Relaxed point defects in Ni2Ga3 (Cm)

Each is one defect in a periodic cell, named by the atoms that it adds and removes. Nearby atoms may have rearranged, and its site needn't be the most stable one. Unless it was free, the lattice is the bulk crystal's, which may come from another functional.

One Ni vacancy (Ga36Ni23), relaxed in r2SCAN:
59
Lattice="-6.9312 -4.0202 4.8702 6.9266 -4.0202 4.888 -0.0023 8.0404 4.8791" pbc="T T T"
Ga 0.082 -0.001 0.182
Ga -1.161 -2.001 3.114
Ga -1.163 2.003 3.117
Ga 2.282 -0.001 3.202
Ni 1.157 -2.03 4.136
Ni -2.314 0.002 4.141
Ni 1.158 2.028 4.134
Ga -3.502 -2.042 4.845
Ga -0.008 4.017 4.845
Ga 3.428 -1.969 4.86
Ga 0.093 -0.002 4.858
Ga 3.43 1.954 4.862
Ni -1.171 -1.987 5.549
Ni -1.158 1.989 5.548
Ni 2.318 -4.027 5.557
Ni 5.743 -2.005 5.584
Ni -4.621 0.012 5.55
Ni 2.329 4.016 5.55
Ni -1.182 6.02 5.574
Ga -2.354 -4.015 6.589
Ga 4.609 -4.022 6.613
Ga 1.165 -2.055 6.565
Ga -5.777 -2.001 6.594
Ga -2.359 0.004 6.571
Ga 4.593 -0.003 6.602
Ga 1.172 2.046 6.566
Ga -2.334 4.018 6.59
Ga 1.158 6.023 6.604
Ni 0.037 -0.01 7.435
Ga -1.205 -5.966 8.013
Ga 2.306 -4.018 7.995
Ga -1.203 -2.08 8.003
Ga -4.612 0.006 7.986
Ga 5.733 1.943 8.024
Ga -1.191 2.077 7.999
Ga 2.317 4.01 7.991
Ga 2.368 -0.001 8.118
Ga -4.559 4.021 8.133
Ni 1.13 -6.047 9.043
Ni -2.334 -4.026 9.025
Ni 1.134 -2.009 9.01
Ni -2.264 -0.004 9.007
Ni 4.599 0.002 9.041
Ni -5.796 2.026 9.038
Ni 1.134 2.01 9.013
Ni -2.33 4.025 9.026
Ni 4.669 4.02 9.034
Ga -0.014 -4.023 9.723
Ga 3.429 -1.963 9.744
Ga -3.502 2.043 9.717
Ga 3.426 1.976 9.733
Ga -0.021 4.025 9.714
Ga 0.097 0.003 9.881
Ni -1.177 -2.01 10.447
Ni -1.192 2.014 10.445
Ga 1.157 -2.062 11.466
Ga -2.357 -0.003 11.461
Ga 1.147 2.069 11.464
Ni 0.051 0.001 12.342
